Relaxed structures: amorphous La70Zr30 oxynitride with 30% N

A learned potential made each cell by melting and quenching, and DFT then relaxed it at 0 K.

A cell of the glass, with its volume free (La30N18O42Zr12), relaxed in r2SCAN+rVV10:
102
Lattice="12.0236 0 0 0 12.0236 0 0 0 12.0236" pbc="T T T"
O 7.03 9.488 0.089
La 11.865 6.965 0.174
O 0.308 9.214 0.209
La 7.515 11.701 0.182
Zr 11.5 3.066 0.253
O 2.308 0.334 0.461
O 7.399 5.221 0.477
O 0.839 4.762 0.625
O 9.819 4.155 0.863
La 5.207 5.884 0.92
O 5.064 11.039 0.995
La 4.319 1.269 1.148
La 2.312 10.157 1.146
N 4.076 8.281 1.415
Zr 9.055 6.168 1.518
O 9.696 10.32 1.81
La 7.764 3.151 1.938
N 0.238 11.35 2.137
La 10.175 0.536 2.226
N 11.966 2.471 2.225
N 10.591 7.416 2.248
O 7.719 0.931 2.363
O 7.575 7.201 2.435
Zr 1.443 4.164 2.525
N 2.809 2.597 2.551
Zr 11.596 9.402 2.583
N 3.089 5.447 2.725
Zr 1.434 0.952 2.759
O 5.984 4.339 2.785
N 1.483 8.642 3.133
O 3.165 11.631 3.123
Zr 3.199 7.348 3.214
O 9.215 5.123 3.345
La 5.001 10.069 3.293
La 8.512 9.092 3.421
O 6.995 10.644 3.949
La 4.287 3.526 4.13
O 5.142 7.555 4.079
O 0.515 4.699 4.34
La 7.139 5.782 4.321
O 9.884 0.919 4.415
La 10.847 6.453 4.511
N 11.117 9.343 4.636
O 1.142 1.009 4.744
La 10.584 3.134 4.849
La 7.413 0.776 4.894
O 8.006 3.184 4.948
N 5.021 1.501 5.165
O 2.651 7.33 5.288
Zr 1.078 8.733 5.351
N 8.718 7.712 5.58
La 3.101 11.949 5.65
O 4.474 10.067 5.826
La 11.396 11.865 5.894
O 3.831 3.816 6.449
La 4.772 7.862 6.361
O 10.06 4.884 6.537
O 1.417 10.328 6.473
La 2.043 5.327 6.559
O 6.495 5.827 6.57
Zr 10.131 8.913 6.582
N 0.03 7.5 6.698
O 10.83 1.917 6.78
N 9.525 10.801 6.907
Zr 4.993 2.166 7.112
O 7.03 1.361 7.216
La 8.043 3.634 7.273
Zr 7.848 7.124 7.455
N 3.886 0.709 7.972
N 3.323 6.766 8.169
N 6.478 8.335 8.245
O 0.864 4.333 8.262
O 9.585 7.96 8.384
La 10.987 5.988 8.501
La 8.668 0.104 8.639
La 5.21 10.659 8.565
O 5.947 3.452 8.733
La 11.465 2.416 8.923
O 8.158 5.635 8.925
La 2 8.417 8.984
O 9.036 2.453 9.093
La 5.295 5.902 9.248
O 0.102 0.1 9.44
N 6.536 11.954 9.929
O 0.781 6.798 10.046
La 2.41 0.532 10.097
Zr 5.89 1.905 10.163
N 3.604 9.89 10.317
O 10.942 4.269 10.392
La 1.973 4.615 10.408
La 8.167 8.362 10.505
O 9.207 10.65 10.578
O 0.997 2.523 10.834
La 8.599 4.186 10.768
O 4.057 1.883 10.94
O 4.116 5.073 11.05
O 5.799 7.397 11.064
La 11.253 11.169 11.355
O 9.613 6.82 11.56
Zr 5.019 9.162 11.806
O 10.385 1.357 11.93
N 6.829 2.235 11.882

A cell of the glass, with its volume free (La28N18O41Zr13), relaxed in r2SCAN+rVV10:
100
Lattice="11.8784 0 0 0 11.8784 0 0 0 11.8784" pbc="T T T"
La 4.85 5.27 0.003
O 6.46 7.101 0.137
O 10.416 5.788 0.526
O 11.81 9.37 0.622
N 4.815 10.425 0.629
O 7.005 1.278 0.67
La 0.361 0.354 1.02
O 4.491 2.634 1.027
O 6.981 4.463 0.976
O 2.33 5.197 1.203
N 2.893 8.324 1.392
O 1.09 2.473 1.866
Zr 6.443 2.823 1.899
La 0.03 4.813 1.915
La 9.872 8.111 1.952
La 8.746 0.22 2.091
O 7.771 9.442 2.233
N 1.982 11.172 2.343
Zr 3.734 10.166 2.439
O 4.681 5.751 2.467
Zr 0.97 9.067 2.489
Zr 2.76 6.662 2.588
O 10.787 0.704 2.729
O 8.693 6.347 2.709
La 6.505 7.004 2.698
N 0.606 6.965 2.78
La 3.329 1.744 3.065
O 8.087 2.416 3.1
O 11.093 9.584 3.44
O 5.441 2.798 3.762
N 4.433 11.547 3.881
O 11.194 4.44 4.025
N 2.524 8.97 4.06
La 11.515 2.079 4.33
La 8.868 4.682 4.272
La 6.53 10.362 4.414
O 8.443 11.682 4.377
O 2.943 6.186 4.669
O 5.424 8.3 4.66
N 6.829 5.74 4.862
N 2.034 2.12 4.983
La 2.123 11.262 5.133
La 4.753 4.645 5.191
La 7.206 1.626 5.341
La 0.364 6.241 5.424
La 10.235 10.305 5.449
Zr 3.464 8.054 5.667
O 8.059 9.055 5.828
O 9.378 2.563 5.992
N 11.565 0.366 6.061
Zr 6.785 7.346 6.06
O 9.653 5.944 6.158
N 11.443 8.362 6.603
O 6.392 11.469 6.551
O 6.442 3.301 6.743
Zr 1.904 2.702 6.909
O 2.013 7.213 6.925
N 2.848 9.804 6.87
N 4.981 6.882 7.101
O 3.53 3.888 7.195
N 0.662 4.391 7.155
Zr 10.396 1.486 7.461
Zr 9.83 7.373 7.677
O 2.995 1.032 7.824
La 8.231 4.53 7.772
Zr 1.14 8.927 7.787
N 7.692 7.275 7.996
La 4.596 11.082 8
O 9.134 0.16 8.148
La 7.719 10.035 8.193
O 0.458 1.931 8.514
La 2.619 5.724 8.638
O 9.765 9.19 8.636
La 5.18 3.045 8.694
Zr 11.414 4.195 8.882
N 9.635 2.944 8.962
Zr 5.86 6.984 8.969
O 0.499 10.612 9.097
Zr 1.646 0.335 9.239
N 10.308 6.013 9.153
O 1.522 7.931 9.538
O 5.737 9.119 9.463
O 5.915 0.951 9.574
N 6.553 4.999 9.574
O 3.302 11.085 9.914
O 3.71 3.927 10.187
O 4.11 6.807 10.214
La 8.326 1.242 10.311
N 0.844 4.86 10.293
O 8.097 10.787 10.425
La 10.401 10.14 10.599
La 11.76 6.922 10.895
La 3.367 8.904 11.007
O 1.821 1.078 11.084
La 8.36 5.845 11.294
La 4.648 0.586 11.523
La 2.056 3.351 11.618
O 9.211 8.23 11.567
O 10.034 0.328 11.791
La 6.904 9.388 11.813

A cell of the glass, with its volume free (La29N17O42Zr12), relaxed in r2SCAN+rVV10:
100
Lattice="11.9183 0 0 0 11.9183 0 0 0 11.9183" pbc="T T T"
O 8.38 0.653 0.041
La 6.223 1.629 0.329
O 5.382 11.328 0.528
N 10.724 10.426 0.551
Zr 3.402 10.733 0.774
N 2.152 0.509 1.121
O 7.771 3.665 1.137
O 4.587 3.059 1.285
O 11.033 1.382 1.534
O 1.907 4.521 1.47
O 1.761 9.556 1.461
N 10.775 4.256 1.615
O 8.482 6.585 1.631
O 4.402 8.98 1.565
Zr 0.375 2.985 1.87
La 6.432 7.7 1.93
La 10.002 8.374 2.026
La 8.991 11.855 2.061
N 7.658 9.676 2.265
La 0.34 11.301 2.406
N 6.678 0.701 2.654
Zr 5.854 10.803 2.698
Zr 2.724 8.207 2.837
La 5.567 4.476 2.893
N 3.926 6.493 2.947
O 3.8 11.218 2.907
La 9.012 4.774 3.015
N 1.061 6.988 2.973
La 3.208 1.678 3.075
Zr 2.132 5.218 3.399
N 1.073 3.227 3.847
O 6.871 6.411 3.947
O 10.964 9.669 3.917
O 3.77 3.872 4.017
O 9.856 6.907 4.075
O 1.458 0.292 4.232
O 10.043 0.485 4.167
O 6.979 3.496 4.564
O 2.75 8.736 4.754
O 5.682 10.636 4.786
La 6.522 1.177 4.988
La 0.06 7.622 5.077
Zr 8.177 7.118 5.279
Zr 9.803 10.764 5.334
O 4.166 1.424 5.4
La 11.719 1.665 5.442
La 3.168 11.114 5.459
O 2.183 5.765 5.581
La 4.297 6.945 5.631
O 8.522 5.306 5.994
O 8.856 8.975 5.99
La 2.818 3.453 6.235
O 8.068 11.695 6.234
O 6.517 7.543 6.495
Zr 6.808 4.171 6.584
O 4.944 4.831 6.667
La 6.641 9.913 6.805
N 10.951 11.229 6.846
N 1.322 1.324 7.242
O 6.661 2.249 7.18
O 10.272 2.799 7.301
N 11.404 6.982 7.36
O 2.164 10.141 7.534
O 4.652 11.174 7.504
La 9.813 5.193 8.013
N 3.828 7.699 8.028
Zr 0.689 11.379 8.113
La 8.605 1.076 8.222
O 1.846 4.233 8.279
La 1.707 6.481 8.266
La 10.014 8.847 8.264
O 7.421 4.737 8.42
La 4.808 1.336 8.482
Zr 3.797 9.609 8.698
La 6.113 6.758 8.877
La 0.104 2.692 8.966
O 5.92 9.333 8.992
O 8.644 7.154 9.064
N 11.55 9.943 9.55
O 8.828 10.773 9.484
O 6.467 0.714 9.732
O 10.01 1.516 9.924
N 0.495 0.436 9.982
O 10.31 4.66 10.343
O 3.663 1.974 10.444
O 4.646 5.58 10.416
Zr 10.498 11.425 10.641
O 1.802 6.751 10.744
N 3.236 9.795 10.742
La 6.948 10.226 10.86
Zr 1.849 1.264 11.187
La 8.562 6.288 11.257
La 0.636 8.961 11.295
La 4.052 7.564 11.437
N 6.532 7.719 11.41
N 0.891 3.015 11.472
La 3.328 4.094 11.461
O 10.657 7.399 11.846
La 9.661 2.777 11.862
La 0.12 5.53 11.898

A cell of the glass, with its volume free (La28N18O41Zr13), relaxed in r2SCAN+rVV10:
100
Lattice="11.9173 0 0 0 11.9173 0 0 0 11.9173" pbc="T T T"
O 6.18 1.473 0.042
O 9.631 4.104 0.005
O 3.188 9.099 0.007
N 3.194 0.472 0.075
O 0.347 11.11 0.107
O 11.405 2.012 0.173
O 2.036 3.964 0.202
O 6.962 4.723 0.565
O 4.876 6.454 0.776
Zr 2.163 10.76 0.827
La 7.946 2.66 1.233
La 11.511 4.391 1.268
La 7.071 10.877 1.314
Zr 4.561 1.443 1.36
O 4.686 3.557 1.375
La 2.669 7.298 1.56
O 9.128 0.415 1.901
La 11.65 0.686 2.094
La 10.241 7.874 2.19
Zr 5.767 5.337 2.312
N 5.68 0.343 2.571
La 2.622 3.774 2.56
N 1.835 11.221 2.704
N 10.244 5.633 2.842
O 0.527 7.625 2.753
O 6.193 9.484 2.996
O 10.85 10.087 3.037
N 0.404 2.866 3.068
O 3.662 2.014 3.333
O 6.861 3.732 3.29
O 7.059 6.641 3.27
N 3.19 8.581 3.406
N 3.935 5.643 3.488
La 4.245 10.672 3.725
La 0.905 9.501 4.273
La 9.434 11.223 4.418
La 8.592 5.244 4.496
Zr 6.744 8.309 4.506
La 0.199 5.894 4.554
La 5.564 2.159 4.698
Zr 3.683 7.274 4.856
N 8.149 9.511 5.185
La 0.7 2.076 5.271
O 7.609 0.88 5.48
N 1.861 7.379 5.722
O 5.136 8.759 5.7
O 1.415 11.669 5.779
O 4.616 11.799 5.821
N 10.35 6.36 5.858
N 10.563 0.997 6.016
O 10.96 9.887 6.066
O 0.724 4.209 6.244
O 7.175 6.744 6.301
O 8.69 3.766 6.384
O 2.817 2.07 6.618
Zr 8.889 1.798 6.718
N 5.252 3.331 6.86
La 9.413 8.258 6.878
Zr 2.937 0.068 6.952
La 2.925 4.534 7.018
La 6.605 11.115 6.983
O 4.224 6.534 7.058
La 11.595 11.322 7.673
La 6.975 4.59 7.824
Zr 5.8 7.662 7.82
La 10.877 5.16 7.854
La 2.424 8.009 7.96
O 7.304 9.118 7.97
O 2.15 10.339 8.103
O 8.212 0.739 8.27
Zr 4.487 2.277 8.472
N 5.417 0.325 8.785
O 2.74 0.84 8.919
O 0.915 6.418 8.883
O 9.107 4 9.13
N 9.8 6.939 9.11
N 4.527 8.752 9.051
N 3.131 3.722 9.363
O 10.456 10.004 9.37
O 11.212 1.194 9.457
O 6.092 3.046 9.559
N 6.28 6.578 9.634
O 0.09 3.928 9.937
La 3.882 10.906 9.965
Zr 7.041 0.943 10.072
La 7.997 9.023 10.168
Zr 10.272 2.883 10.337
La 11.376 7.971 10.318
Zr 1.66 5.258 10.461
La 1.559 1.937 10.609
O 3.29 6.414 10.603
La 8.461 5.842 10.942
Zr 4.898 7.768 10.895
N 7.811 11.168 10.88
O 8.732 1.77 11.003
La 4.864 4.462 11.1
La 10.149 11.691 11.076
O 6.22 9.018 11.716
O 0.559 6.356 11.84
O 9.546 7.925 11.859

A cell of the glass, with its volume free (La27N17O39Zr12), relaxed in r2SCAN+rVV10:
95
Lattice="11.721 0 0 0 11.721 0 0 0 11.721" pbc="T T T"
O 9.107 0.737 0.087
O 1.396 4.255 0.193
Zr 8.851 5.8 0.159
La 11.229 11.497 0.497
O 5.181 9.462 0.593
O 7.306 7.121 0.728
O 2.324 7.743 0.696
La 5.257 0.188 0.839
O 3.45 2.03 1.045
N 6.433 2.224 1.345
N 5.095 4.713 1.253
O 2.885 10.987 1.282
La 2.922 5.515 1.601
La 7.99 9.219 1.651
La 11.308 3.992 1.89
N 10.076 6.171 1.874
La 0.041 8.035 1.932
Zr 3.642 9.019 1.867
O 0.511 1.501 2.099
O 6.998 11.264 2.214
La 8.351 1.473 2.276
Zr 2.522 0.834 2.457
N 10.109 10.213 2.453
Zr 5.007 3.06 2.699
O 4.186 7.176 2.701
La 6.358 6.269 2.767
O 0.937 5.655 3.116
O 1.954 9.107 3.195
O 4.736 9.691 3.435
N 4.335 1.12 3.497
O 9.874 3.298 3.708
N 3.36 4.002 3.904
O 8.299 8.053 3.873
N 6.25 4.1 3.974
O 1.707 0.277 4.354
La 10.006 6.184 4.393
Zr 9.719 9.669 4.41
La 11.331 1.468 4.544
O 8.093 1.142 4.639
N 11.281 8.322 4.567
La 6.055 11.241 4.566
Zr 0.94 10.04 4.728
Zr 1.619 4.896 4.885
La 3.75 8.179 5.043
O 5.64 6.773 5.097
Zr 4.697 4.901 5.277
La 7.94 3.387 5.413
N 10.935 11.047 5.507
O 1.24 2.923 5.608
La 3.376 1.735 5.684
O 8.071 10.165 5.684
O 8.286 5.651 5.951
N 2.902 6.028 6.008
N 11.616 5.3 6.127
O 1.967 9.401 6.242
La 7.259 8.024 6.263
O 5.235 9.497 6.316
O 5.287 0.585 6.539
La 8.897 0.29 6.855
N 4.684 3.696 6.888
O 10.88 1.762 6.983
La 0.407 7.585 7.039
Zr 0.043 3.608 7.316
O 9.822 7.713 7.549
O 7.893 2.491 7.674
O 2.971 0.21 8.035
Zr 4.512 10.501 7.955
La 0.605 11.672 8.137
La 5.712 2.057 8.335
La 3.33 5.157 8.364
La 8.599 5.742 8.377
O 7.004 7.437 8.513
N 1.523 3.742 8.739
O 10.372 4.151 8.741
O 0.341 9.485 8.675
O 1.543 6.799 9.141
O 6.132 10.997 9.138
N 9.375 11.418 9.102
N 4.039 8.988 9.193
La 9.961 8.907 9.609
O 4.422 3.403 10.015
La 9.077 2.657 10.06
La 0.107 5.305 10.254
La 1.98 8.812 10.274
Zr 7.843 11.487 10.308
O 0.731 0.672 10.353
O 6.786 1.627 10.439
N 9.805 6.656 10.377
La 6.001 8.329 10.353
N 7.577 4.499 10.61
La 2.283 2.399 10.689
O 8.004 9.617 11.029
Zr 5.965 3.575 11.455
O 11.56 9.307 11.58
O 10.129 3.951 11.704
